Relaxed point defects in Bi7Ta3O18 (P1)

Each is one defect in a periodic cell, named by the atoms that it adds and removes. Nearby atoms may have rearranged, and its site needn't be the most stable one. Unless it was free, the lattice is the bulk crystal's, which may come from another functional.

Ge in place of one Bi atom (Bi27GeO72Ta12, charge +1), loosely relaxed in HSE06:
112
Lattice="-6.6452 -7.6147 0.0371 -6.6654 7.6114 0.032 1.1461 3.792 -16.2097" pbc="T T T"
Bi -5.456 -3.769 -16.063
Bi -5.468 3.731 -16.074
Ge -4.917 -0.026 -15.919
O -6.665 -0.025 -15.471
O -4.315 5.94 -15.371
O -4.326 9.253 -15.366
O -1.119 3.69 -15.318
O -7.78 3.89 -15.283
O -7.226 7.595 -15.331
O -4.27 -1.537 -15.21
O -4.282 1.498 -15.22
O -2.157 6.035 -13.885
O -8.813 1.546 -13.842
O -10.382 3.801 -13.587
O -3.723 3.781 -13.628
O -2.187 1.598 -13.484
Bi -7.25 -0.029 -13.399
O -8.847 5.984 -13.435
Ta -10.818 1.881 -13.26
Ta -4.163 5.704 -13.322
Bi -7.412 7.599 -13.256
O -6.06 -2.319 -13.209
Ta -4.165 -1.928 -13.162
Ta -4.176 1.897 -13.181
O -6.062 2.294 -13.214
Bi -1.107 3.729 -13.207
Bi -7.759 3.85 -13.174
O -6.017 5.282 -13.216
O -6.03 9.909 -13.216
O -4.543 7.596 -13.124
O -4.596 -0.013 -12.982
O -10.307 2.04 -11.4
O -3.625 5.545 -11.449
O -3.841 -2.126 -11.289
O -3.827 2.106 -11.302
Bi -6.252 -3.77 -9.677
O -9.383 -0.006 -9.686
O -2.77 -0.008 -9.722
O -7.93 2.268 -9.657
O -1.269 2.257 -9.706
Bi -6.331 3.79 -9.708
O -7.905 -2.258 -9.635
O -7.955 5.327 -9.638
Ta -3.144 5.705 -9.605
Bi -6.674 7.639 -9.554
Ta -3.155 -1.91 -9.495
Bi -6.663 -0.031 -9.515
Ta -9.797 1.898 -9.54
Ta -3.133 1.908 -9.528
O -3.502 3.816 -9.151
O -11.817 1.6 -9.075
O -10.211 3.785 -9.147
O -5.162 5.995 -9.111
O -5.2 -1.637 -9.01
O -5.181 1.618 -9.014
O -6.23 -3.84 -7.591
O -6.302 3.782 -7.628
O -3.139 -1.69 -7.476
O -9.755 -1.612 -7.488
O -6.852 -0.007 -7.466
O -3.115 1.616 -7.495
O -9.782 1.672 -7.475
O -6.829 7.687 -7.502
Bi -5.229 1.935 -6.788
Bi -5.175 5.689 -6.8
Bi -5.188 -1.916 -6.667
Bi -11.863 1.887 -6.737
Bi -8.789 3.79 -6.488
Bi -2.088 3.808 -6.533
Bi -8.754 -0.088 -6.085
Bi -2.081 0.094 -6.083
O -4.178 3.831 -5.943
O -4.168 -3.798 -5.788
O -10.892 -0.118 -5.38
O -4.19 -0.014 -5.389
O -8.3 -2.159 -5.13
O -1.711 2.156 -5.138
O -8.281 2.299 -4.97
O -8.273 5.298 -4.971
O -5.947 -5.386 -3.731
O -5.928 -2.243 -3.74
O -7.587 0.031 -3.672
O -0.961 -0.037 -3.707
Bi -4.526 -3.822 -3.338
Bi -4.216 3.799 -3.253
Bi -11.278 -0.085 -3.196
Bi -4.622 0.039 -3.214
Ta -7.81 1.916 -3.163
Ta -1.131 1.902 -3.165
O -5.917 2.258 -3.223
O -5.917 5.354 -3.222
Ta -7.816 5.673 -3.163
Ta -7.774 -1.909 -3.147
O -8.144 -3.809 -2.855
O -9.748 -1.612 -2.786
O -3.115 1.6 -2.779
O -3.115 -1.55 -2.643
O -9.772 1.524 -2.621
O -8.163 3.801 -2.568
O -7.314 -1.464 -1.353
O -7.332 -6.147 -1.33
O -5.094 -3.821 -1.184
O -7.603 1.524 -1.099
O -4.241 3.805 -1.088
O -7.607 6.082 -1.098
O -4.492 0.025 -0.756
O -11.15 -0.043 -0.727
Bi -6.573 3.801 -0.368
Bi -3.173 -1.768 -0.34
Bi -9.84 1.753 -0.322
Bi -3.403 1.873 -0.079
Bi -10.07 -1.884 -0.003

Ge in place of one Bi atom (Bi27GeO72Ta12, atomic moments summing to 0.8 μB), loosely relaxed in HSE06:
112
Lattice="-6.6452 -7.6147 0.0371 -6.6654 7.6114 0.032 1.1461 3.792 -16.2097" pbc="T T T"
Bi -2.243 5.672 -16.178
Bi -5.494 -3.791 -16.067
Ge -5.058 -0.024 -16.122
Bi -8.913 1.898 -16.131
Bi -5.504 3.751 -16.078
O -6.862 -0.019 -15.327
O -1.134 3.744 -15.274
O -4.344 5.961 -15.327
O -7.239 7.593 -15.341
O -4.352 9.225 -15.325
O -4.358 -1.504 -15.242
O -4.359 1.466 -15.247
O -7.791 3.839 -15.239
O -8.873 1.571 -13.783
O -2.215 6.008 -13.831
O -2.234 1.596 -13.558
O -10.457 3.801 -13.6
O -3.799 3.777 -13.638
O -8.894 5.982 -13.521
Bi -7.326 -0.023 -13.299
Ta -4.227 5.698 -13.297
Bi -7.476 7.598 -13.277
Ta -4.225 -1.912 -13.226
Ta -10.878 1.882 -13.237
Ta -4.234 1.877 -13.243
O -6.109 2.286 -13.156
Bi -1.158 3.731 -13.181
O -6.076 5.283 -13.172
O -6.089 9.901 -13.179
O -6.103 -2.323 -13.148
Bi -7.816 3.841 -13.147
O -4.594 7.595 -13.069
O -4.648 -0.014 -12.952
O -10.334 2.061 -11.386
O -3.651 5.527 -11.434
O -3.791 -2.119 -11.338
O -3.785 2.101 -11.347
Bi -6.246 -3.788 -9.709
O -7.889 -2.262 -9.659
O -9.367 -0.005 -9.715
O -2.738 -0.007 -9.749
O -7.906 2.269 -9.676
O -1.248 2.26 -9.74
Bi -6.299 3.803 -9.727
O -7.927 5.329 -9.677
Ta -3.135 -1.913 -9.55
Ta -3.123 1.906 -9.58
Ta -3.126 5.704 -9.603
Bi -6.659 7.629 -9.558
Bi -6.645 -0.021 -9.528
Ta -9.775 1.9 -9.541
O -10.181 3.79 -9.162
O -3.483 3.812 -9.166
O -11.801 1.599 -9.07
O -5.143 5.998 -9.105
O -5.169 -1.629 -9.043
O -5.148 1.611 -9.042
O -6.226 -3.841 -7.627
O -6.252 3.787 -7.648
O -3.103 -1.678 -7.51
O -9.729 -1.609 -7.497
O -6.83 0.003 -7.48
O -3.08 1.616 -7.516
O -9.753 1.665 -7.494
O -6.831 7.665 -7.512
Bi -5.172 1.933 -6.797
Bi -5.136 5.687 -6.791
Bi -5.151 -1.911 -6.716
Bi -11.831 1.898 -6.75
Bi -8.754 3.797 -6.487
Bi -2.026 3.803 -6.55
Bi -8.717 -0.08 -6.07
Bi -2.058 0.084 -6.104
O -4.151 -3.807 -5.882
O -4.126 3.829 -5.942
O -10.861 -0.096 -5.39
O -4.185 -0.016 -5.416
O -8.192 -2.162 -5.161
O -1.572 2.157 -5.184
O -8.306 2.284 -4.969
O -8.298 5.308 -4.968
O -7.575 0.025 -3.681
O -0.929 -0.034 -3.713
O -5.898 -5.358 -3.57
O -5.89 -2.273 -3.598
Bi -4.395 -3.818 -3.301
O -5.91 2.256 -3.253
O -5.911 5.35 -3.261
Bi -11.26 -0.089 -3.183
Bi -4.606 0.05 -3.212
Ta -7.793 1.911 -3.151
Ta -1.112 1.901 -3.173
Bi -4.18 3.798 -3.23
Ta -7.795 5.683 -3.152
Ta -7.753 -1.917 -3.149
O -8.17 -3.812 -2.871
O -9.74 -1.618 -2.856
O -3.105 1.605 -2.89
O -3.109 -1.552 -2.628
O -9.769 1.535 -2.602
O -8.149 3.8 -2.594
O -7.418 -6.176 -1.317
O -7.381 -1.45 -1.338
O -4.588 -3.804 -1.091
O -7.58 1.539 -1.117
O -4.244 3.806 -1.074
O -7.571 6.056 -1.117
O -4.525 0.03 -0.757
O -11.183 -0.047 -0.724
Bi -6.574 3.805 -0.371
Bi -3.265 -1.812 -0.325
Bi -9.923 1.795 -0.294

Ge in place of one Bi atom (Bi27GeO72Ta12, charge -1), relaxed in HSE06:
112
Lattice="-6.6452 -7.6147 0.0371 -6.6654 7.6114 0.032 1.1461 3.792 -16.2097" pbc="T T T"
Bi -2.352 1.925 -15.963
Bi -8.987 1.775 -15.906
Bi -8.99 5.642 -15.939
Bi -2.306 5.736 -15.938
O -4.421 -1.601 -15.228
O -7.621 0.017 -15.198
O -4.425 1.549 -15.219
O -4.459 5.977 -15.221
O -7.266 7.617 -15.171
O -4.446 9.185 -15.206
O -7.921 3.812 -15.051
O -1.242 3.804 -15.073
O -2.388 1.592 -13.665
O -9.029 5.991 -13.653
O -2.393 5.955 -13.66
O -9.057 1.629 -13.581
O -10.721 3.794 -13.551
O -4.074 3.778 -13.592
Ta -4.416 1.886 -13.176
Ta -4.379 -1.919 -13.145
Bi -7.576 0.008 -13.148
Ta -11.077 1.897 -13.123
Ta -4.401 5.68 -13.133
Bi -7.54 7.608 -13.144
O -6.267 -2.275 -12.977
O -4.832 -0.016 -12.979
O -6.301 2.23 -13.05
Bi -7.912 3.806 -12.978
Bi -1.241 3.809 -13
O -4.813 7.593 -12.966
O -6.306 9.855 -13.005
O -6.279 5.334 -12.949
O -3.723 -2.093 -11.389
O -3.835 2.079 -11.362
O -3.746 5.496 -11.378
O -10.517 2.086 -11.307
O -2.826 0.013 -9.771
O -9.487 0.007 -9.745
O -8.032 2.327 -9.673
O -1.372 2.331 -9.694
Bi -6.279 -3.701 -9.612
O -7.989 -2.258 -9.592
Bi -6.307 3.912 -9.61
O -8.001 5.353 -9.6
Bi -6.692 -0.026 -9.509
Ta -9.851 1.906 -9.479
Ta -3.193 1.911 -9.532
Bi -6.696 7.59 -9.506
Ta -3.234 -1.872 -9.444
Ta -3.246 5.735 -9.448
O -5.246 -1.613 -9.193
O -5.257 6 -9.188
O -10.31 3.817 -9.113
O -3.649 3.814 -9.144
O -11.883 1.559 -8.958
O -5.219 1.561 -9.007
O -6.344 -3.877 -7.536
O -9.753 -1.566 -7.481
O -3.085 -1.57 -7.518
O -9.77 1.612 -7.472
O -3.128 1.611 -7.5
O -6.359 3.729 -7.532
O -6.918 0.104 -7.446
O -6.933 7.716 -7.438
Bi -12.031 1.802 -6.681
Bi -5.327 1.821 -6.749
Bi -1.994 3.781 -6.66
Bi -8.709 3.801 -6.62
Bi -8.802 -0.027 -6.19
Bi -2.133 0.003 -6.2
Bi -5.395 -2.043 -6.124
Bi -5.391 5.564 -6.124
O -4.036 3.827 -5.67
O -10.701 3.833 -5.596
O -7.755 -2.193 -5.403
O -11.041 -0.074 -5.407
O -4.403 -0.082 -5.435
O -1.089 2.225 -5.418
O -7.801 5.385 -5.361
O -7.848 2.293 -5.286
O -5.614 -2.276 -3.876
O -0.557 -0.004 -3.907
O -5.616 5.331 -3.892
O -7.227 0.02 -3.844
O -5.612 2.209 -3.569
O -5.607 -5.403 -3.543
O -2.87 1.565 -3.368
Ta -7.564 1.888 -3.371
Ta -0.905 1.887 -3.374
Bi -4.087 -3.87 -3.283
Ta -7.599 -1.906 -3.317
Bi -4.458 0.058 -3.264
Bi -4.047 3.73 -3.336
Ta -7.606 5.724 -3.338
O -9.461 -1.52 -3.206
O -2.792 -1.505 -3.187
Bi -11.099 0.032 -3.206
O -7.927 -3.808 -3.055
O -9.505 1.556 -3.145
O -7.866 3.82 -2.918
O -7.076 -1.482 -1.56
O -7.383 -6.201 -1.496
O -7.023 6.045 -1.517
O -7.232 1.575 -1.406
O -4.5 -3.758 -0.968
O -4.402 3.814 -1.005
O -4.544 -0.04 -0.615
O -11.214 0.104 -0.643
Bi -6.573 3.764 -0.347
Ge -6.242 -3.804 -0.18
Bi -13.276 0.032 -0.004
Bi -6.629 -0.003 -0.027

V in place of one Bi atom (Bi27O72Ta12V, charge +2), loosely relaxed in r2SCAN:
112
Lattice="-6.6452 -7.6147 0.0371 -6.6654 7.6114 0.032 1.1461 3.792 -16.2097" pbc="T T T"
Bi -5.439 3.816 -16.171
Bi -2.323 1.862 -16.055
Bi -8.941 5.665 -15.954
Bi -2.323 5.717 -16.007
Bi -8.995 1.88 -15.922
O -4.429 -1.636 -15.255
O -4.407 1.642 -15.266
O -4.433 5.935 -15.25
O -7.354 -0.064 -15.208
O -1.312 3.793 -15.164
O -7.333 7.653 -15.238
O -4.447 9.18 -15.225
O -7.837 3.808 -15.095
O -2.354 1.6 -13.699
O -9.004 5.969 -13.708
O -2.375 5.99 -13.666
O -9.037 1.594 -13.608
O -10.687 3.769 -13.61
O -3.993 3.797 -13.602
Ta -4.408 -1.934 -13.257
Ta -4.408 1.887 -13.264
Bi -7.524 7.628 -13.167
Bi -7.534 -0.034 -13.137
Ta -11.063 1.888 -13.113
O -6.272 2.247 -13.077
Bi -1.313 3.763 -13.067
Ta -4.381 5.685 -13.135
O -6.305 9.849 -13.071
O -6.266 -2.291 -13.039
O -4.76 -0.023 -12.967
Bi -7.904 3.815 -12.997
O -6.258 5.313 -12.998
O -4.813 7.593 -12.982
O -3.67 -2.206 -11.466
O -3.778 2.163 -11.423
O -10.554 2.103 -11.265
O -3.796 5.496 -11.324
O -2.92 0.003 -9.881
Bi -6.37 -3.719 -9.564
Ta -3.315 -1.899 -9.634
O -9.581 0.012 -9.633
Ta -3.303 1.915 -9.62
O -8.1 2.32 -9.563
O -1.428 2.312 -9.559
Bi -6.348 3.885 -9.609
O -8.063 -2.265 -9.515
Bi -6.739 0.02 -9.475
O -8.067 5.329 -9.516
Ta -9.945 1.915 -9.42
Ta -3.321 5.733 -9.411
Bi -6.818 7.607 -9.355
O -5.269 -1.594 -9.217
O -3.716 3.793 -9.078
O -5.251 1.604 -9.007
O -10.388 3.835 -9.041
O -5.34 5.996 -9.036
O -11.967 1.552 -8.826
O -3.121 -1.396 -7.547
O -3.097 1.395 -7.521
O -6.436 3.684 -7.5
O -6.387 -3.719 -7.437
O -9.807 -1.637 -7.367
O -6.972 0.11 -7.395
O -9.814 1.659 -7.343
O -7.335 7.601 -7.237
V -2.427 -0.018 -6.769
Bi -8.701 3.824 -6.663
Bi -2.108 3.778 -6.697
Bi -11.949 1.908 -6.476
Bi -5.583 1.947 -6.511
Bi -5.536 -2.087 -6.163
Bi -5.43 5.62 -6.164
Bi -8.829 -0.038 -6.12
O -4.169 -3.838 -5.778
O -4.183 3.787 -5.765
O -7.699 -2.28 -5.427
O -11.113 -0.044 -5.413
O -7.602 2.3 -5.432
O -3.2 -0.033 -5.273
O -7.874 5.331 -5.256
O -1.314 2.323 -5.238
O -5.549 -2.291 -3.883
O -7.1 -0.01 -3.909
O -5.544 5.39 -3.876
O -5.544 -5.431 -3.721
O -7.164 7.607 -3.692
O -5.52 2.19 -3.649
O -9.416 1.533 -3.42
Ta -0.888 1.881 -3.426
Bi -4.016 -3.884 -3.331
Ta -7.517 -1.876 -3.307
O -9.392 -1.523 -3.325
Ta -7.481 1.863 -3.336
Bi -4.015 3.779 -3.327
Ta -7.59 5.714 -3.346
Bi -11.105 0.027 -3.217
Bi -4.24 0.042 -3.132
O -7.755 3.775 -2.897
O -7.719 -3.785 -2.835
O -2.729 -1.567 -2.81
O -2.748 1.582 -2.816
O -7.087 -1.515 -1.491
O -7.265 1.489 -1.462
O -6.897 5.963 -1.468
O -6.991 -5.988 -1.397
O -4.455 -3.828 -1.131
O -4.411 3.873 -1.106
O -4.53 0.01 -0.829
O -11.142 -0.006 -0.561
Bi -6.608 -3.903 -0.47
Bi -6.567 3.855 -0.402
Bi -13.244 -0.019 0.03

V in place of one Bi atom (Bi27O72Ta12V, atomic moments summing to 1.8 μB), loosely relaxed in r2SCAN:
112
Lattice="-6.6452 -7.6147 0.0371 -6.6654 7.6114 0.032 1.1461 3.792 -16.2097" pbc="T T T"
Bi -2.38 1.897 -16.032
Bi -8.982 5.683 -15.961
Bi -2.36 5.702 -15.999
Bi -9.024 1.884 -15.932
O -4.456 -1.632 -15.249
O -7.33 -0.026 -15.201
O -4.446 1.629 -15.232
O -4.47 5.966 -15.233
O -7.337 7.625 -15.204
O -4.462 9.193 -15.222
O -7.91 3.802 -15.07
O -1.285 3.818 -15.122
O -2.382 1.609 -13.669
O -9.039 5.99 -13.687
O -2.396 5.999 -13.671
O -9.048 1.597 -13.623
O -10.712 3.782 -13.592
O -4.025 3.801 -13.588
Ta -4.403 -1.927 -13.189
Ta -4.413 1.897 -13.184
Bi -7.53 -0.018 -13.142
Ta -11.08 1.893 -13.128
Ta -4.407 5.694 -13.141
Bi -7.55 7.625 -13.143
O -6.283 -2.279 -12.989
O -4.817 -0.015 -12.973
O -6.293 2.257 -13.028
Bi -7.929 3.806 -12.971
Bi -1.302 3.789 -13.028
O -6.286 5.319 -13
O -4.84 7.599 -12.968
O -6.317 9.862 -13.042
O -3.704 -2.156 -11.43
O -3.815 2.11 -11.363
O -10.514 2.089 -11.299
O -3.796 5.495 -11.338
O -2.811 -0.014 -9.854
O -9.519 -0.012 -9.686
Bi -6.265 -3.714 -9.601
O -8.046 2.295 -9.598
O -1.356 2.313 -9.619
Bi -6.289 3.837 -9.566
O -8.015 5.288 -9.597
O -8.017 -2.286 -9.544
Ta -3.24 -1.906 -9.529
Bi -6.699 -0.011 -9.47
Ta -9.889 1.887 -9.453
Ta -3.195 1.871 -9.525
Ta -3.268 5.705 -9.439
Bi -6.779 7.584 -9.384
O -5.242 -1.62 -9.228
O -10.343 3.802 -9.091
O -3.659 3.783 -9.091
O -5.209 1.56 -8.988
O -5.279 5.974 -9.034
O -11.91 1.547 -8.874
O -3.08 -1.549 -7.564
O -6.295 -3.765 -7.488
O -3.067 1.5 -7.502
O -6.35 3.714 -7.463
O -9.795 -1.622 -7.396
O -6.899 0.004 -7.399
O -9.776 1.636 -7.413
O -7.145 7.577 -7.308
Bi -1.982 3.73 -6.729
Bi -5.131 1.81 -6.633
Bi -11.938 1.869 -6.557
Bi -8.698 3.839 -6.642
V -2.261 -0.247 -6.481
Bi -5.276 5.622 -6.341
Bi -5.428 -2.058 -6.18
Bi -8.747 0.011 -6.141
O -4.042 3.761 -5.797
O -10.801 3.75 -5.744
O -7.673 -2.284 -5.402
O -11.021 -0.01 -5.408
O -3.875 0.023 -5.404
O -7.99 2.312 -5.252
O -1.225 2.266 -5.288
O -8.155 5.615 -5.319
O -5.68 5.306 -4
O -5.53 -2.236 -3.888
O -7.207 0.021 -3.902
O -0.53 0.027 -3.755
O -5.606 2.225 -3.707
O -5.549 -5.425 -3.626
Ta -7.536 1.891 -3.364
Ta -0.911 1.9 -3.42
Bi -4.104 3.787 -3.363
Ta -7.608 5.739 -3.382
Bi -4.008 -3.886 -3.308
Ta -7.55 -1.886 -3.349
O -9.426 -1.544 -3.277
Bi -4.321 0.021 -3.243
Bi -11.12 0.054 -3.211
O -9.487 1.53 -3.037
O -2.799 1.603 -2.982
O -7.753 -3.776 -2.869
O -2.761 -1.51 -2.852
O -7.831 3.826 -2.913
O -7.055 -1.502 -1.527
O -6.922 6.022 -1.523
O -7.117 -5.986 -1.379
O -7.168 1.59 -1.432
O -4.448 -3.793 -1.104
O -4.463 3.851 -1.109
O -4.537 0.021 -0.663
O -11.177 0.007 -0.579
Bi -6.61 -3.875 -0.426
Bi -6.61 3.823 -0.42
Bi -13.285 -0.005 0.023
Bi -6.622 0.032 0.013

V in place of one Bi atom (Bi27O72Ta12V, charge -2, atomic moments summing to 1.8 μB), loosely relaxed in r2SCAN:
112
Lattice="-6.6452 -7.6147 0.0371 -6.6654 7.6114 0.032 1.1461 3.792 -16.2097" pbc="T T T"
Bi -5.337 3.778 -16.144
Bi -8.996 2.077 -16.026
Bi -2.266 5.807 -15.995
Bi -9.236 5.857 -16.023
O -7.075 0.079 -15.333
O -4.447 5.944 -15.253
O -4.462 9.272 -15.263
O -7.271 7.772 -15.233
O -4.531 -1.405 -15.114
O -4.582 1.565 -15.109
O -7.777 3.846 -15.148
O -1.315 3.914 -14.972
O -8.987 1.67 -13.734
O -9.011 6.041 -13.672
O -2.377 6.192 -13.731
O -3.985 3.841 -13.595
O -10.637 3.853 -13.569
O -2.349 1.682 -13.42
Bi -7.411 0.113 -13.243
Ta -4.35 1.928 -13.174
Ta -11.02 1.964 -13.168
Ta -4.333 5.76 -13.163
Bi -7.548 7.66 -13.184
Ta -4.407 -1.869 -13.143
O -6.259 2.324 -12.97
Bi -7.885 3.894 -13.047
O -6.212 5.381 -12.995
O -4.773 7.655 -12.998
O -6.252 9.949 -13.019
O -6.254 -2.245 -12.885
Bi -1.313 3.76 -12.909
O -4.777 0.041 -12.803
O -3.673 -2.127 -11.373
O -3.664 5.486 -11.39
O -10.419 2.093 -11.348
O -3.906 2.202 -11.267
O -2.829 0.002 -9.753
O -9.45 -0.019 -9.733
O -1.362 2.305 -9.697
Bi -6.234 -3.76 -9.642
O -8.015 2.299 -9.64
Bi -6.328 3.819 -9.629
O -7.989 5.315 -9.583
O -7.971 -2.288 -9.525
Ta -3.223 -1.9 -9.478
Bi -6.716 -0.08 -9.522
Ta -9.864 1.872 -9.467
Ta -3.208 1.906 -9.523
Ta -3.246 5.708 -9.471
Bi -6.698 7.584 -9.532
O -5.243 -1.65 -9.185
O -5.233 5.996 -9.198
O -10.308 3.783 -9.086
O -3.636 3.812 -9.053
O -5.24 1.542 -8.975
O -11.877 1.554 -9.01
O -6.313 -3.913 -7.552
O -3.123 -1.636 -7.494
O -9.748 1.567 -7.456
O -3.143 1.605 -7.465
O -6.399 3.709 -7.523
O -6.955 7.655 -7.455
O -9.799 -1.58 -7.432
O -6.92 0.02 -7.437
Bi -5.331 1.813 -6.718
Bi -1.985 3.773 -6.71
Bi -8.78 3.74 -6.613
Bi -12.107 1.815 -6.544
Bi -5.252 5.582 -6.316
Bi -5.416 -2.068 -6.16
Bi -2.16 -0.052 -6.207
Bi -8.801 -0.027 -6.141
O -4.023 3.786 -5.765
O -10.813 3.72 -5.629
O -0.995 2.221 -5.488
O -4.419 -0.151 -5.448
O -10.993 -0.131 -5.351
O -7.822 -2.242 -5.292
O -7.903 2.236 -5.205
O -8.112 5.327 -5.225
O -5.64 5.221 -4.096
O -0.601 -0.066 -3.98
O -5.63 -2.333 -3.84
O -5.61 -5.526 -3.676
O -7.203 -0.072 -3.654
O -2.887 1.523 -3.558
O -5.602 2.1 -3.591
Ta -0.937 1.828 -3.401
Bi -4.083 3.714 -3.388
Ta -7.554 5.668 -3.364
Bi -4.524 0.092 -3.259
Ta -7.627 1.849 -3.275
Bi -4.214 -3.928 -3.222
Ta -7.597 -1.977 -3.208
Bi -11.161 -0.071 -3.124
O -7.947 -3.892 -3.033
O -9.459 -1.581 -2.979
O -9.523 1.477 -3.033
O -7.781 3.758 -2.802
O -2.649 -1.542 -2.7
O -6.501 6.026 -1.757
O -0.853 1.388 -1.563
O -7.179 1.524 -1.359
O -7.028 -1.842 -1.342
O -5.051 -4.105 -1.181
O -4.39 3.748 -1.087
O -4.389 0.189 -0.755
O -11.128 0.137 -0.608
Bi -6.527 3.778 -0.395
Bi -2.936 -1.641 -0.238
Bi -0.245 -0.176 -0.091
V -6.437 -3.546 0.003

V in place of one Bi atom (Bi27O72Ta12V, charge -4), loosely relaxed in r2SCAN:
112
Lattice="-6.6452 -7.6147 0.0371 -6.6654 7.6114 0.032 1.1461 3.792 -16.2097" pbc="T T T"
Bi -9.069 1.768 -16.073
Bi -1.939 1.943 -16.109
Bi -5.91 7.661 -16.148
V -5.303 -0.027 -15.985
Bi -9.199 5.579 -15.909
Bi -2.362 5.883 -15.936
O -4.796 1.437 -15.087
O -7.663 4.062 -15.123
O -1.133 4.118 -15.056
O -4.471 5.997 -15.096
O -4.388 9.209 -15.108
O -4.762 -1.469 -15.042
O -2.319 1.631 -13.905
O -9.017 6.119 -13.753
O -3.934 3.832 -13.601
O -10.561 3.889 -13.59
O -8.922 1.733 -13.454
O -2.313 6.107 -13.524
Bi -7.293 7.651 -13.273
Ta -4.253 1.96 -13.165
Ta -10.923 1.993 -13.059
Ta -4.282 5.769 -13.073
Ta -4.28 -1.865 -12.982
Bi -7.31 0.13 -12.965
Bi -7.819 3.858 -13.017
Bi -1.179 3.94 -12.981
O -6.183 9.988 -13.049
O -6.131 2.372 -12.861
O -6.181 5.432 -12.838
O -4.665 7.676 -12.796
O -4.599 0.04 -12.727
O -6.124 -2.281 -12.634
O -3.616 2.168 -11.365
O -3.476 -2.206 -11.337
O -3.675 5.369 -11.307
O -10.526 2.232 -11.208
O -9.509 -0.014 -9.72
O -2.802 -0.009 -9.721
O -8.031 2.31 -9.659
Bi -6.246 -3.759 -9.603
O -7.977 -2.302 -9.55
Bi -6.82 -0.072 -9.612
O -1.342 2.3 -9.559
Bi -6.337 3.831 -9.611
Ta -3.194 1.886 -9.477
O -7.972 5.349 -9.454
Bi -6.743 7.558 -9.513
O -5.23 -1.624 -9.353
Ta -9.872 1.88 -9.383
Ta -3.257 5.699 -9.41
Ta -3.238 -1.888 -9.347
O -5.24 5.998 -9.154
O -5.23 1.541 -9.072
O -10.305 3.801 -8.982
O -3.653 3.786 -9.033
O -11.881 1.523 -8.918
O -6.297 -3.862 -7.514
O -3.146 1.572 -7.461
O -6.427 3.666 -7.53
O -9.727 -1.605 -7.425
O -3.18 -1.573 -7.436
O -9.692 1.58 -7.423
O -6.961 7.706 -7.397
O -6.843 0.017 -7.288
Bi -5.426 1.708 -6.72
Bi -2.016 3.789 -6.701
Bi -12.186 1.744 -6.553
Bi -8.726 3.728 -6.591
Bi -5.335 5.537 -6.233
Bi -5.415 -2.047 -6.085
Bi -8.744 -0.025 -6.085
Bi -2.164 0.025 -6.121
O -3.974 3.843 -5.657
O -1.011 2.181 -5.495
O -7.755 -2.224 -5.371
O -11.112 -0.118 -5.43
O -4.468 -0.087 -5.421
O -10.643 3.825 -5.397
O -7.803 5.379 -5.418
O -7.766 2.199 -5.323
O -5.593 5.274 -3.994
O -7.231 7.575 -3.99
O -5.634 -2.319 -3.823
O -7.272 -0.033 -3.843
O -5.631 -5.47 -3.616
O -2.875 1.501 -3.539
O -5.639 2.143 -3.519
Ta -7.609 5.674 -3.423
Ta -7.597 -1.952 -3.263
Ta -0.925 1.827 -3.347
Ta -7.609 1.858 -3.299
Bi -4.081 3.734 -3.309
Bi -4.147 -3.925 -3.199
O -9.496 -1.595 -3.152
Bi -11.188 -0.072 -3.2
Bi -4.495 0.066 -3.187
O -9.563 1.501 -3.234
O -7.952 -3.871 -3.076
O -2.769 -1.517 -3.07
O -7.94 3.772 -3.05
O -6.809 6.011 -1.733
O -0.833 1.231 -1.57
O -7.058 -1.454 -1.53
O -7.381 1.515 -1.383
O -5.436 -3.967 -1.123
O -4.44 3.953 -1.031
O -4.471 0.474 -0.812
O -11.156 -0.303 -0.727
O -9.342 3.61 -0.283
O -8.078 -3.837 -0.123
Bi -6.541 0.073 -0.008
Bi -6.807 7.344 -0.021
